Relaxed structures from a DFT study of the reaction Mg(C5H5)2(g) + H* → MgC5H5* + C5H6(g) (exchange with a surface group; the molecule's C atom bonds to the surface group's H atom, and the rest of the molecule stays on the surface) at a surface N adatom on H-covered InN(0001)-2×2 with N adatoms

They can include metastable forms and reference structures, such as a clean host or a free molecule. Learned potentials proposed many of the starting structures, and made any amorphous part.

A slab (B3C10F9H25In48MgN51), relaxed in r2SCAN+rVV10 with the first 45 atoms held:
147
Lattice="12.2549 0 0 -6.1275 10.6131 0 0 0 30" pbc="T T F"
F 3.507 1.156 6
F 9.5 2.459 6
F -0.753 3.46 6
F -2.62 4.693 6
F 3.373 5.997 6
F 5.375 6.998 6
F 3.507 8.231 6
F -2.754 9.535 6
F -0.753 10.536 6
B 4.085 0 6.457
B -2.042 3.538 6.457
B 4.085 7.075 6.457
H 10.213 0 6.987
H 1.021 1.769 6.987
H 7.149 1.769 6.987
H 4.085 3.538 6.987
H 1.021 5.307 6.987
H 7.149 5.307 6.987
H -2.043 7.075 6.987
H -5.106 8.844 6.987
H 1.021 8.844 6.987
N 4.085 0 7.997
N 10.213 0 7.997
N 1.021 1.769 7.997
N 7.149 1.769 7.997
N -2.042 3.538 7.997
N 4.085 3.538 7.997
N 1.021 5.307 7.997
N 7.149 5.307 7.997
N -2.043 7.075 7.997
N 4.085 7.075 7.997
N -5.106 8.844 7.997
N 1.021 8.844 7.997
In 2.042 0 8.685
In 8.17 0 8.685
In -1.021 1.769 8.685
In 5.106 1.769 8.685
In 2.042 3.538 8.685
In 8.17 3.538 8.685
In -1.021 5.307 8.685
In 5.106 5.307 8.685
In -4.085 7.075 8.685
In 2.042 7.075 8.685
In -1.021 8.844 8.685
In 5.106 8.844 8.685
N 8.181 0.003 10.833
N 5.11 1.77 10.833
N 11.234 1.752 10.841
N 8.166 3.514 10.847
N 2.038 3.555 10.848
N -1.012 5.313 10.848
N 5.096 5.296 10.847
N -4.08 7.098 10.824
N 2.028 7.056 10.846
N 5.108 8.858 10.83
N -4.087 10.612 10.844
N -1.02 8.844 10.853
In 1.019 1.767 11.537
In -2.03 3.532 11.529
In 7.157 5.312 11.489
In 4.084 7.095 11.523
In 1.033 8.842 11.53
In 4.085 0.013 11.555
In 7.132 1.75 11.569
In 4.09 3.515 11.558
In 1.007 5.313 11.609
In -2.041 7.072 11.552
In 7.132 8.857 11.563
In 4.093 10.604 11.582
N 7.172 5.328 13.611
N 4.091 0.029 13.725
N 7.115 1.733 13.728
N 1.023 1.772 13.674
N -2.024 3.526 13.696
N 4.105 3.489 13.719
N -2.052 7.073 13.709
N 4.093 7.119 13.678
N 1.055 8.842 13.664
N 7.115 8.868 13.708
N 4.106 10.595 13.732
N 0.982 5.321 13.814
In 8.151 3.539 14.294
In 5.122 5.321 14.27
In -0.986 8.852 14.341
In 2.031 0.009 14.411
In -0.999 1.752 14.425
In 2.055 3.507 14.374
In 2.079 7.116 14.416
In 8.139 7.099 14.369
In 2.063 10.593 14.427
In -1.109 5.304 14.472
In 5.114 1.751 14.561
In 5.11 8.844 14.553
N 8.131 3.563 16.401
N 5.166 5.315 16.357
N -0.924 8.84 16.444
N 2.018 0.06 16.536
N 2.051 3.544 16.537
N 8.123 7.099 16.498
N -0.95 1.759 16.557
N 2.083 7.08 16.609
N 2.062 10.548 16.552
N 5.107 8.815 16.727
N -1.15 5.309 16.797
N 5.117 1.755 16.866
In 0.985 5.315 16.931
In 7.155 5.311 17.097
In 7.306 1.77 17.315
In 10.081 3.379 17.301
In 4.083 3.69 17.265
In -2.133 7.258 17.284
In -2.098 10.456 17.312
In 1.047 1.787 17.363
In 4.136 6.94 17.377
In 1.031 8.846 17.352
In -5.015 8.889 17.436
In 10.186 0.082 17.45
N 9.091 1.895 18.579
N -2.961 8.835 18.564
N 3.96 5.204 18.856
H 7.009 5.272 18.928
H 1.211 1.992 19.1
H 0.903 8.8 19.104
H 3.104 5.157 19.414
H 9.056 1.938 19.596
H -2.891 8.818 19.581
H 11.297 0.924 19.849
C 6.345 9.654 19.814
C 5.178 10.458 19.786
C 4.056 9.603 19.916
H -4.905 10.034 19.927
C 4.524 8.275 20.012
C 5.933 8.307 19.971
H 3.025 9.913 20.024
Mg 5.516 4.85 20.08
H 6.61 7.47 20.106
H 3.904 7.412 20.212
H 6.157 1.887 20.693
C 6.028 2.838 21.193
H 8.094 3.678 21.206
C 7.054 3.77 21.486
H 3.852 2.85 21.69
C 4.815 3.336 21.737
C 6.476 4.853 22.191
C 5.089 4.581 22.348
H 7.001 5.715 22.577
H 4.377 5.207 22.867

A slab (B3C10F9H25In48MgN51), relaxed in r2SCAN+rVV10 with the first 45 atoms held:
147
Lattice="12.2549 0 0 -6.1275 10.6131 0 0 0 30" pbc="T T F"
F 3.507 1.156 6
F 9.5 2.459 6
F -0.753 3.46 6
F -2.62 4.693 6
F 3.373 5.997 6
F 5.375 6.998 6
F 3.507 8.231 6
F -2.754 9.535 6
F -0.753 10.536 6
B 4.085 0 6.457
B -2.042 3.538 6.457
B 4.085 7.075 6.457
H 10.213 0 6.987
H 1.021 1.769 6.987
H 7.149 1.769 6.987
H 4.085 3.538 6.987
H 1.021 5.307 6.987
H 7.149 5.307 6.987
H -2.043 7.075 6.987
H -5.106 8.844 6.987
H 1.021 8.844 6.987
N 4.085 0 7.997
N 10.213 0 7.997
N 1.021 1.769 7.997
N 7.149 1.769 7.997
N -2.042 3.538 7.997
N 4.085 3.538 7.997
N 1.021 5.307 7.997
N 7.149 5.307 7.997
N -2.043 7.075 7.997
N 4.085 7.075 7.997
N -5.106 8.844 7.997
N 1.021 8.844 7.997
In 2.042 0 8.685
In 8.17 0 8.685
In -1.021 1.769 8.685
In 5.106 1.769 8.685
In 2.042 3.538 8.685
In 8.17 3.538 8.685
In -1.021 5.307 8.685
In 5.106 5.307 8.685
In -4.085 7.075 8.685
In 2.042 7.075 8.685
In -1.021 8.844 8.685
In 5.106 8.844 8.685
N 8.186 0.017 10.828
N 5.104 1.786 10.84
N 2.061 3.55 10.836
N 8.165 3.538 10.847
N -1.01 5.309 10.833
N 5.09 5.288 10.846
N 8.165 7.083 10.84
N -1.038 8.833 10.837
N 5.108 8.844 10.833
N -4.098 10.609 10.847
N 11.234 1.765 10.851
N 2.047 7.051 10.854
In 4.086 0.012 11.528
In 1.03 1.785 11.533
In -2.038 3.551 11.544
In 7.128 5.305 11.531
In 1.021 8.845 11.474
In 7.136 1.774 11.553
In 4.09 3.53 11.61
In 1.008 5.291 11.583
In -2.04 7.053 11.553
In 4.106 7.077 11.557
In 7.128 8.85 11.569
In 4.105 10.599 11.563
N 1.019 8.859 13.59
N 4.092 0.017 13.69
N 1.044 1.815 13.668
N 7.132 1.771 13.704
N -2.035 3.571 13.713
N 0.989 5.283 13.749
N 7.106 5.312 13.666
N -2.037 7.032 13.707
N 4.129 7.089 13.733
N 7.105 8.86 13.728
N 4.126 10.582 13.722
N 4.101 3.511 13.788
In 2.036 7.102 14.288
In 8.149 7.068 14.34
In -1.003 8.833 14.308
In 2.049 10.594 14.318
In 2.031 0.03 14.35
In -0.997 1.781 14.351
In 8.154 3.565 14.352
In 5.127 1.731 14.516
In 2.049 3.54 14.479
In 5.107 5.303 14.476
In -1.033 5.306 14.552
In 5.104 8.84 14.575
N 8.113 7.055 16.445
N 2.009 7.16 16.371
N -0.972 8.806 16.421
N 2.059 10.563 16.427
N 2.011 0.08 16.47
N -0.954 1.798 16.467
N 8.114 3.605 16.473
N 2.066 3.561 16.655
N 5.094 5.279 16.655
N 5.165 1.664 16.766
N -1.051 5.312 16.853
N 5.101 8.842 16.904
In 7.337 1.742 17.241
In 1.02 8.863 17.219
In -2.113 10.432 17.232
In 10.154 0.151 17.291
In 1.013 1.783 17.342
In 10.113 3.406 17.291
In 7.162 5.342 17.335
In 1.133 5.42 17.307
In -2.15 7.208 17.274
In -4.949 8.866 17.295
In 4.105 3.494 17.359
In 3.925 6.966 17.354
N 9.192 1.766 18.526
N -3.053 8.845 18.52
N 2.6 6.008 18.896
H 1.036 8.892 18.983
H 0.926 1.65 19.092
H 7.456 5.457 19.06
H 6.215 3.247 19.188
H 2.145 6.872 19.224
H 4.038 1.6 19.274
H 9.169 1.773 19.545
H -0.932 5.07 19.542
H -3.034 8.845 19.539
C 4.143 2.561 19.761
C 5.326 3.369 19.792
Mg 2.071 4.945 20.522
C -0.346 5.118 20.452
H 0.036 7.305 20.678
C 5.213 4.277 20.844
C 3.333 2.958 20.855
H -0.245 2.982 21.088
H 5.933 5.041 21.093
C 0.139 6.3 21.063
H 2.452 2.43 21.191
C -0.002 4.018 21.279
C 4.012 4.003 21.527
C 0.793 5.931 22.261
C 0.694 4.522 22.4
H 3.696 4.467 22.455
H 1.249 6.609 22.968
H 1.079 3.937 23.223

A slab (B3C10F9H25In48MgN51), relaxed in r2SCAN+rVV10 with the first 45 atoms held:
147
Lattice="12.2549 0 0 -6.1275 10.6131 0 0 0 30" pbc="T T F"
F 3.507 1.156 6
F 9.5 2.459 6
F -0.753 3.46 6
F -2.62 4.693 6
F 3.373 5.997 6
F 5.375 6.998 6
F 3.507 8.231 6
F -2.754 9.535 6
F -0.753 10.536 6
B 4.085 0 6.457
B -2.042 3.538 6.457
B 4.085 7.075 6.457
H 10.213 0 6.987
H 1.021 1.769 6.987
H 7.149 1.769 6.987
H 4.085 3.538 6.987
H 1.021 5.307 6.987
H 7.149 5.307 6.987
H -2.043 7.075 6.987
H -5.106 8.844 6.987
H 1.021 8.844 6.987
N 4.085 0 7.997
N 10.213 0 7.997
N 1.021 1.769 7.997
N 7.149 1.769 7.997
N -2.042 3.538 7.997
N 4.085 3.538 7.997
N 1.021 5.307 7.997
N 7.149 5.307 7.997
N -2.043 7.075 7.997
N 4.085 7.075 7.997
N -5.106 8.844 7.997
N 1.021 8.844 7.997
In 2.042 0 8.685
In 8.17 0 8.685
In -1.021 1.769 8.685
In 5.106 1.769 8.685
In 2.042 3.538 8.685
In 8.17 3.538 8.685
In -1.021 5.307 8.685
In 5.106 5.307 8.685
In -4.085 7.075 8.685
In 2.042 7.075 8.685
In -1.021 8.844 8.685
In 5.106 8.844 8.685
N 8.179 0.008 10.83
N 5.102 1.787 10.846
N 11.227 1.763 10.844
N 8.163 3.535 10.847
N 2.063 3.554 10.844
N -1.013 5.315 10.833
N 5.09 5.29 10.848
N -4.086 7.081 10.837
N 2.045 7.058 10.847
N -1.032 8.83 10.841
N 5.111 8.849 10.83
N -4.092 10.601 10.844
In 4.089 0.005 11.527
In 1.025 1.775 11.506
In 7.139 1.768 11.549
In -2.037 3.552 11.537
In 7.132 5.307 11.528
In 4.1 7.084 11.548
In 1.022 8.838 11.503
In 4.096 3.535 11.619
In 1.006 5.307 11.578
In -2.041 7.057 11.566
In 7.129 8.843 11.573
In 4.099 10.597 11.564
N 1.028 1.786 13.634
N 1.024 8.838 13.625
N 4.099 0.005 13.694
N 7.136 1.759 13.705
N -2.033 3.572 13.702
N 0.983 5.31 13.741
N 7.114 5.311 13.662
N -2.039 7.039 13.723
N 4.124 7.11 13.709
N 7.112 8.848 13.727
N 4.11 10.583 13.717
N 4.111 3.523 13.823
In 2.031 0.022 14.343
In -1.006 1.776 14.34
In 8.156 3.559 14.344
In -0.999 8.826 14.346
In 2.046 10.584 14.342
In 2.006 3.531 14.392
In 2.064 7.094 14.358
In 8.15 7.062 14.365
In 5.138 1.71 14.491
In 5.119 5.363 14.461
In -1.038 5.304 14.555
In 5.103 8.846 14.584
N 2.07 7.128 16.447
N 2.025 0.078 16.456
N -0.957 1.801 16.453
N 8.12 3.586 16.455
N 8.105 7.026 16.479
N -0.969 8.82 16.47
N 2.028 10.563 16.46
N 2.015 3.525 16.551
N 5.099 5.347 16.653
N 5.155 1.68 16.823
N -1.063 5.311 16.839
N 5.106 8.869 16.823
In 4.075 3.538 16.989
In 1.043 8.824 17.221
In 10.157 0.141 17.264
In 1.007 1.766 17.322
In 7.344 1.758 17.283
In 10.118 3.405 17.286
In 1.112 5.371 17.308
In -2.155 7.211 17.301
In -4.973 8.87 17.266
In -2.134 10.439 17.287
In 7.161 5.3 17.35
In 3.947 6.986 17.619
N 9.21 1.765 18.525
N -3.095 8.847 18.527
N 2.476 5.825 18.877
H 1.133 8.684 19.012
H 0.992 1.734 19.076
H 7.356 5.205 19.087
H 6.142 7.556 19.254
H 2.822 5.044 19.437
H 9.219 1.772 19.545
H -3.122 8.833 19.546
H -1.351 5.988 19.577
H 4.379 9.59 19.595
C 5.221 7.521 19.825
C 4.327 8.609 20.051
Mg 1.634 7.006 20.308
C -0.728 6.245 20.425
H -1.09 8.427 20.707
C 4.946 6.53 20.798
H 5.475 5.593 20.902
H 0.148 4.266 20.963
C -0.613 7.516 21.037
C 3.5 8.273 21.134
C 0.038 5.32 21.174
C 3.901 6.985 21.599
H 2.81 8.948 21.627
C 0.627 6.018 22.249
C 0.226 7.377 22.167
H 3.489 6.468 22.454
H 0.483 8.159 22.867
H 1.245 5.584 23.021

A slab (B3C5F9H19In48MgN51), relaxed in r2SCAN+rVV10 with the first 45 atoms held:
136
Lattice="12.2549 0 0 -6.1275 10.6131 0 0 0 30" pbc="T T F"
F 3.507 1.156 6
F 9.5 2.459 6
F -0.753 3.46 6
F -2.62 4.693 6
F 3.373 5.997 6
F 5.375 6.998 6
F 3.507 8.231 6
F -2.754 9.535 6
F -0.753 10.536 6
B 4.085 0 6.457
B -2.042 3.538 6.457
B 4.085 7.075 6.457
H 10.213 0 6.987
H 1.021 1.769 6.987
H 7.149 1.769 6.987
H 4.085 3.538 6.987
H 1.021 5.307 6.987
H 7.149 5.307 6.987
H -2.043 7.075 6.987
H -5.106 8.844 6.987
H 1.021 8.844 6.987
N 4.085 0 7.997
N 10.213 0 7.997
N 1.021 1.769 7.997
N 7.149 1.769 7.997
N -2.042 3.538 7.997
N 4.085 3.538 7.997
N 1.021 5.307 7.997
N 7.149 5.307 7.997
N -2.043 7.075 7.997
N 4.085 7.075 7.997
N -5.106 8.844 7.997
N 1.021 8.844 7.997
In 2.042 0 8.685
In 8.17 0 8.685
In -1.021 1.769 8.685
In 5.106 1.769 8.685
In 2.042 3.538 8.685
In 8.17 3.538 8.685
In -1.021 5.307 8.685
In 5.106 5.307 8.685
In -4.085 7.075 8.685
In 2.042 7.075 8.685
In -1.021 8.844 8.685
In 5.106 8.844 8.685
N 8.178 0.013 10.836
N 5.111 1.776 10.834
N 11.221 1.76 10.847
N 8.169 3.522 10.847
N 2.049 3.55 10.836
N -1.018 5.314 10.834
N 5.095 5.299 10.847
N -4.077 7.089 10.836
N 2.04 7.062 10.846
N -1.034 8.835 10.847
N 5.111 8.853 10.834
N -4.087 10.597 10.847
In 4.092 0.013 11.548
In 1.019 1.766 11.504
In -2.034 3.551 11.55
In 7.15 5.306 11.504
In 4.092 7.09 11.545
In 1.02 8.844 11.506
In 7.131 1.769 11.574
In 4.093 3.522 11.571
In 1.003 5.308 11.572
In -2.034 7.06 11.576
In 7.131 8.844 11.576
In 4.093 10.598 11.576
N 1.02 1.768 13.628
N 7.154 5.31 13.628
N 1.021 8.849 13.63
N 4.103 0.036 13.719
N 7.113 1.77 13.736
N 4.102 3.506 13.733
N -2.02 3.573 13.722
N 0.984 5.309 13.733
N -2.024 7.044 13.738
N 4.103 7.112 13.715
N 7.111 8.842 13.739
N 4.102 10.58 13.738
In 5.129 5.313 14.343
In 2.034 0.02 14.355
In -1.001 1.772 14.358
In 2.029 3.519 14.354
In 8.164 3.559 14.355
In 2.034 7.098 14.354
In 8.16 7.056 14.367
In -1.001 8.85 14.356
In 2.031 10.596 14.365
In 5.105 1.769 14.567
In -1.019 5.306 14.574
In 5.103 8.841 14.573
N 2.013 0.046 16.473
N -0.967 1.767 16.476
N 2.005 3.481 16.467
N 8.15 3.589 16.474
N 5.174 5.314 16.457
N 8.147 7.027 16.484
N 2.009 7.138 16.47
N -0.969 8.852 16.473
N 2.012 10.57 16.481
N 5.105 1.775 16.895
N -1.012 5.309 16.906
N 5.103 8.84 16.905
In 10.129 0.142 17.301
In 1.02 1.767 17.299
In 7.313 1.776 17.299
In 10.136 3.399 17.303
In 3.996 3.699 17.275
In 1.21 5.31 17.305
In 7.149 5.306 17.297
In 3.993 6.917 17.304
In -2.118 7.222 17.302
In -4.943 8.844 17.301
In 1.017 8.85 17.302
In -2.126 10.478 17.3
N 9.192 1.774 18.554
N 3.067 5.311 18.57
N -3.062 8.85 18.555
H 1.043 1.791 19.064
H 7.1 5.293 19.061
H 1.016 8.838 19.064
H 9.193 1.773 19.574
H -3.061 8.849 19.574
Mg 3.31 4.921 20.442
H 3.449 2.057 21.436
H 5.764 3.435 21.429
C 3.593 3.064 21.799
C 4.811 3.789 21.796
C 2.592 3.888 22.373
C 4.567 5.062 22.369
H 1.561 3.612 22.538
H 5.303 5.836 22.53
C 3.194 5.125 22.728
H 2.704 5.951 23.22
